Relaxed surfaces of Pt3P5Sb (P3)

Miller indices refer to the conventional cell with roughly a = 8.2 Å, c = 10.2 Å. A slab's termination, or an adsorbate's site, needn't be the most stable one. Unless it was free, the lattice is the bulk crystal's, which may come from another functional.

A (0001) slab (40 P, 24 Pt and 8 Sb atoms), relaxed in r2SCAN with the first 40 atoms held:
72
Lattice="8.2884 0 0 -4.1442 7.178 0 0 0 33.6882" pbc="T T F"
P -0.891 1.892 11.359
P 2.951 5.46 11.359
P -2.06 7.004 11.359
P 4.144 2.393 12.097
Pt 0 0 12.619
Pt -2.052 3.592 12.622
Pt 2.059 3.605 12.622
Pt -0.007 7.159 12.622
P 0 4.785 13.188
P 6.217 0.125 13.887
P 1.144 1.731 13.887
P 5.072 5.322 13.887
P 2.97 0.69 14.587
P 6.205 2.227 14.587
P 3.257 4.261 14.587
P 0 4.785 15.393
Pt 4.144 2.393 15.768
Pt -0.081 2.374 15.899
Pt 2.129 5.921 15.899
Pt -2.048 6.061 15.899
P 0 0 16.372
Sb 5.089 0.55 17.316
Sb 2.076 2.496 17.316
Sb 5.267 4.132 17.316
P -1.039 2.997 18.162
P 2.068 4.78 18.162
P -1.029 6.579 18.162
Sb 0 0 18.861
Pt 0 4.785 19.455
Pt 2.154 1.185 19.568
Pt 6.186 1.273 19.568
Pt 4.093 4.721 19.568
P 4.144 2.393 20.106
P 0.928 2.92 20.78
P -2.079 4.914 20.78
P 1.151 6.522 20.78
P -0.891 1.892 21.535
P 2.951 5.46 21.535
P -2.06 7.004 21.535
P 4.144 2.393 22.273
Sb 1.339 2.502 7.075
Sb -2.647 4.768 7.075
Sb 1.308 7.087 7.075
P -1.024 3.06 8.167
P 2.006 4.761 8.167
P -0.982 6.535 8.167
Sb 0 0 8.358
Pt 2.12 1.227 9.374
Pt 6.166 1.222 9.374
Pt 4.147 4.729 9.374
Pt 0 4.785 9.507
P 4.144 2.393 9.883
P 0.939 2.887 10.649
P -2.113 4.921 10.649
P 1.174 6.548 10.649
Pt 0 0 22.766
Pt -2.056 3.586 22.809
Pt 2.067 3.604 22.809
Pt -0.011 7.166 22.809
P 0 4.785 23.402
P 6.218 0.213 24.031
P 1.22 1.686 24.031
P 4.995 5.278 24.031
P 3.005 0.678 24.853
P 6.198 2.264 24.853
P 3.229 4.236 24.853
P 0 4.785 25.599
Pt -0.033 2.309 25.845
Pt 4.144 2.393 25.808
Pt 2.161 5.995 25.845
Pt -2.128 6.052 25.845
P 0 0 26.451

A (10-11) slab (40 P, 24 Pt and 8 Sb atoms), relaxed in r2SCAN with the first 36 atoms held:
72
Lattice="8.2884 0 0 4.1442 12.453 0 0 0 24.5408" pbc="T T F"
P 8.288 11.382 10.014
Sb 0.945 0.017 10.108
P 4.144 7.401 10.133
P 9.216 8.281 10.098
P 8.288 3.359 10.211
P 5.072 4.214 10.168
Pt 10.385 10.351 10.654
Pt 2.041 2.275 10.816
Pt 2.092 6.25 10.782
Pt 6.203 6.258 10.772
Pt 6.273 10.27 10.768
Pt 6.298 2.224 10.888
Sb 4.144 0.963 11.448
P 3.253 4.239 11.443
P 7.401 8.242 11.369
P 4.144 9.203 11.405
P 7.259 0.047 11.535
P 8.288 5.13 11.46
P 5.288 6.211 13.032
P 10.35 7.069 13.031
Sb 9.412 10.398 13.047
P 6.212 11.463 13.006
P 1.151 2.152 13.091
P 6.229 3.047 13.132
Pt 8.288 8.13 13.576
Pt 8.288 0.069 13.746
Pt 4.144 4.177 13.716
Pt 8.281 4.169 13.733
Pt 4.063 8.226 13.666
Pt 4.093 0.124 13.864
P 2.073 5.285 14.345
P 7.114 6.184 14.286
P 6.209 1.226 14.404
P 2.951 2.158 14.394
Sb 6.22 9.454 14.384
P 11.394 10.435 14.462
Sb 0.975 2.265 6.93
P 6.101 3.513 7.216
P 9.164 10.457 7.304
P 6.074 11.358 7.259
P 5.073 6.389 7.385
P 10.213 7.347 7.394
Pt 12.378 12.394 7.763
Pt 3.994 8.341 8.049
Pt 8.2 8.4 8.034
Pt 8.063 12.427 7.997
Pt 4.089 4.341 8.088
Pt 8.136 4.349 8.094
P 11.144 10.428 8.332
Sb 6.141 1.313 8.355
P 6.1 9.497 8.443
P 2.953 2.201 8.483
P 1.965 5.432 8.498
P 6.989 6.382 8.496
P 8.21 3.383 16.04
P 4.973 4.266 15.995
P 4.021 7.397 15.98
P 0.833 0.193 16.083
Sb 9.109 8.438 16.119
P 8.162 11.794 16.198
Pt 6.133 6.335 16.392
Pt 10.277 10.76 16.446
Pt 6.123 2.229 16.466
Pt 2.031 2.26 16.48
Pt 10.295 6.156 16.458
Pt 6.114 10.637 16.662
P 8.157 5.304 17.118
P 7.197 0.274 17.161
P 4.04 1.283 17.203
P 3.098 4.265 17.167
P 6.896 8.467 17.237
Sb 3.938 9.421 17.564

A (10-12) slab (60 P, 36 Pt and 12 Sb atoms), relaxed in r2SCAN with the first 54 atoms held:
108
Lattice="8.2884 0 0 0 17.5968 0 0 0 28.9375" pbc="T T F"
P 2.068 12.99 11.607
P 4.144 4.261 11.696
P 3.253 0.843 11.877
Pt 2.092 2.961 11.924
Pt 6.203 2.971 11.917
P 0.927 5.103 11.956
P 0 1.678 12.19
Sb 2.076 10.637 12.237
P 7.25 11.535 12.638
Pt 0 13.742 12.658
P 1.151 15.924 12.735
Pt 4.093 13.754 12.788
P 0 8.055 12.911
P 7.401 4.642 13.141
P 6.229 16.754 13.073
Pt 2.097 6.87 13.17
Pt 6.273 6.755 13.251
Sb 5.089 9.049 13.363
P 4.144 5.537 13.496
P 6.209 14.613 13.665
Pt 4.144 0.028 13.999
Pt 8.281 0.014 14.013
P 5.288 2.174 14.033
P 2.951 15.495 13.965
P 2.061 2.983 14.317
P 4.144 12.166 14.573
P 3.115 8.601 14.718
Pt 2.154 10.87 14.833
Pt 6.186 10.942 14.782
P 0.928 12.986 14.818
Sb 0 9.494 14.941
P 2.073 0.863 14.961
P 7.114 1.73 15.206
Pt 0 3.801 15.185
Pt 4.063 3.862 15.302
Sb 1.123 6.116 15.442
P 6.212 7.134 15.758
P 0 16.002 15.847
P 7.397 12.584 16.028
Pt 2.059 14.712 16.068
Pt 6.237 14.701 16.075
P 5.072 16.844 16.107
P 4.144 13.419 16.341
Sb 6.22 4.781 16.388
P 3.105 5.679 16.789
Pt 4.144 7.886 16.809
Pt 8.238 7.898 16.939
P 5.295 10.068 16.886
P 4.144 2.199 17.062
P 2.084 10.898 17.223
Pt 6.241 1.014 17.321
P 3.257 16.383 17.292
Pt 2.129 0.899 17.402
Sb 0.945 3.193 17.514
Sb 0.968 17.411 7.311
P 6.14 1.315 7.766
Sb 5.539 16.409 8.039
P 3.147 17.542 8.633
Pt 8.193 1.891 8.736
P 5.169 4.21 8.708
Pt 4.154 2.086 8.803
P 1.983 5.081 9.049
Sb 1.068 14.822 9.038
P 2.006 2.925 9.456
P 7.058 3.764 9.775
Pt 4.059 5.804 10.008
Pt 8.265 5.843 10.01
P 0.941 8.035 9.969
P 6.145 8.875 10.191
P 8.277 0.35 10.445
Sb 4.085 15.08 10.486
P 7.333 14.508 10.615
P 5.099 1.195 10.736
Pt 6.248 16.658 10.667
Pt 2.061 16.773 10.677
P 6.162 6.754 10.782
P 2.888 7.644 10.987
Pt 4.168 9.666 11.058
Sb 5.368 12.174 11.068
Pt 8.129 9.628 11.308
P 0.011 17.316 17.674
P 2.062 8.766 17.795
P 7.099 9.671 18.071
Pt 4.114 11.796 18.148
Pt 8.274 11.792 18.123
P 1.171 13.914 18.169
P 6.192 14.865 18.487
P 7.05 2.819 18.722
Pt 2.041 5.265 18.763
Pt 6.179 5.057 18.915
P 8.21 6.338 18.87
P 6.197 12.719 18.975
P 5.011 7.183 19.058
Pt 4.142 15.502 19.206
Sb 4.01 3.575 19.265
Pt 8.223 15.496 19.3
P 2.972 13.567 19.394
P 3.077 6.907 20.104
Pt 1.981 8.99 20.092
Pt 6.183 9.058 20.089
P 4.072 10.244 20.089
P 0.752 11.051 20.321
P 8.191 7.87 20.439
P 8.202 14.025 21.148
Pt 6.184 12.776 21.244
Pt 1.931 12.804 21.257
P 7.191 10.736 21.467
P 4.037 11.786 21.637

A (20-21) slab (80 P, 48 Pt and 16 Sb atoms), relaxed in r2SCAN with the first 56 atoms held:
144
Lattice="8.2884 0 0 4.1442 21.5808 0 0 0 27.8885" pbc="T T F"
Pt 8.288 3.263 11.436
Pt 10.33 14.186 11.402
Pt 4.093 3.348 11.535
P 2.951 5.449 11.492
P 4.144 10.748 11.539
Pt 6.298 14.156 11.485
P 3.253 16.246 11.472
P 6.209 4.555 11.756
P 10.35 19.402 12.23
Pt 6.241 9.93 12.435
Sb 4.144 13.095 12.367
P 5.072 7.787 12.463
P 5.288 18.577 12.464
Pt 8.288 20.571 12.466
Pt 4.063 20.688 12.527
Pt 2.129 9.883 12.567
P 7.25 1.449 12.693
P 8.288 6.949 12.736
P 7.259 12.237 12.699
Sb 2.076 0.484 12.884
P 6.229 15.559 13.421
P 8.288 9.029 13.47
P 0.928 3.892 13.636
P 9.439 14.686 13.624
Pt 2.059 6.023 13.661
Pt 6.237 6.019 13.673
P 3.257 8.094 13.697
Pt 4.144 16.805 13.675
Pt 8.281 16.801 13.694
P 7.114 18.891 13.679
P 4.144 3.081 13.909
P 10.361 18.042 13.979
P 10.356 11.639 14.396
P 4.144 5.125 14.63
Sb 5.267 10.625 14.725
Sb 9.233 21.418 14.719
Pt 6.186 2.202 14.787
Pt 8.288 12.86 14.821
Pt 2.154 2.172 14.87
P 7.397 4.262 14.856
Pt 4.093 12.945 14.92
P 2.951 15.046 14.876
P 4.144 20.345 14.924
P 6.209 14.152 15.14
P 6.205 7.418 15.614
Sb 8.288 1.111 15.752
P 9.432 6.592 15.849
P 5.072 17.383 15.848
Pt 6.241 19.527 15.82
Pt 4.144 8.587 15.851
Pt 8.207 8.704 15.912
Pt 10.417 19.48 15.952
P 3.115 0.253 16.084
P 7.25 11.046 16.077
P 8.288 16.546 16.121
Sb 2.076 10.081 16.269
P 8.221 5.251 7.006
Sb 9.173 13.174 7.633
P 6.153 14.672 7.615
Sb 1.043 2.079 7.707
P 3.069 6.678 8.089
P 9.154 6.91 8.145
Pt 1.899 4.597 8.211
P 7.455 17.934 8.192
P 4.166 0.993 8.268
Pt 6.5 4.46 8.317
Pt 8.24 15.636 8.256
Pt 4.044 15.281 8.379
P 10.383 16.492 8.431
Sb 4.172 3.467 8.873
P 1.981 9.973 8.905
Pt 6.269 0.275 9.127
P 5.125 9.102 9.118
Pt 8.26 11.1 9.085
P 9.114 19.484 9.063
P 7.348 2.47 9.196
Sb 6.164 12.669 9.223
P 2.867 13.434 9.192
Pt 3.961 11.179 9.304
P 4.181 18.906 9.333
Pt 2.178 0.368 9.402
P 6.186 6.007 10.019
P 4.174 20.952 10.076
P 7.065 9.339 10.222
Pt 4.078 7.254 10.304
P 5.113 15.892 10.325
Pt 6.221 18.025 10.319
Pt 10.413 17.977 10.342
P 7.405 20.048 10.306
P 1.119 5.045 10.375
Pt 8.302 7.19 10.357
P 8.312 15.085 10.504
P 2.036 8.512 10.591
P 2.042 2.078 11.007
Sb 5.252 1.042 11.321
Sb 9.233 11.824 11.323
P 8.309 17.109 11.272
P 2.094 3.569 16.775
P 8.283 18.64 16.807
P 5.293 2.677 16.98
Pt 4.157 4.809 17.029
Pt 8.323 4.792 17.027
P 2.971 6.895 17.041
P 9.284 13.466 16.976
Pt 6.233 15.624 17.017
Pt 10.355 15.629 17.023
P 11.548 17.723 17.09
P 6.264 6.015 17.289
P 4.164 12.599 17.325
P 4.134 14.688 17.912
P 10.368 21.177 17.971
P 7.428 13.856 18.051
Pt 4.107 0.879 18.165
P 7.13 3.023 18.201
Pt 6.314 11.828 18.158
Pt 8.235 0.963 18.291
P 8.274 8.408 18.338
Sb 5.069 9.46 18.291
Pt 10.4 11.727 18.313
Sb 5.326 20.211 18.272
P 2.059 2.066 18.422
P 6.237 16.996 19.004
Pt 2.108 7.52 19.079
Pt 8.279 18.311 19.104
Pt 6.296 7.307 19.185
Pt 4.12 18.096 19.201
P 9.248 5.347 19.256
P 9.492 16.206 19.254
P 4.229 4.711 19.388
P 2.897 9.747 19.489
P 7.479 20.534 19.469
Sb 8.241 10.628 19.584
Sb 10.428 19.648 19.985
Pt 2.375 3.59 20.077
Pt 6.121 3.659 20.145
Pt 8.28 14.324 20.121
P 4.143 6.739 20.163
P 10.403 13.26 20.159
Pt 4.153 14.413 20.209
P 4.335 2.1 20.313
P 6.141 13.009 20.333
P 7.391 5.594 20.379
P 11.331 16.428 20.425
P 6.287 15.53 20.659
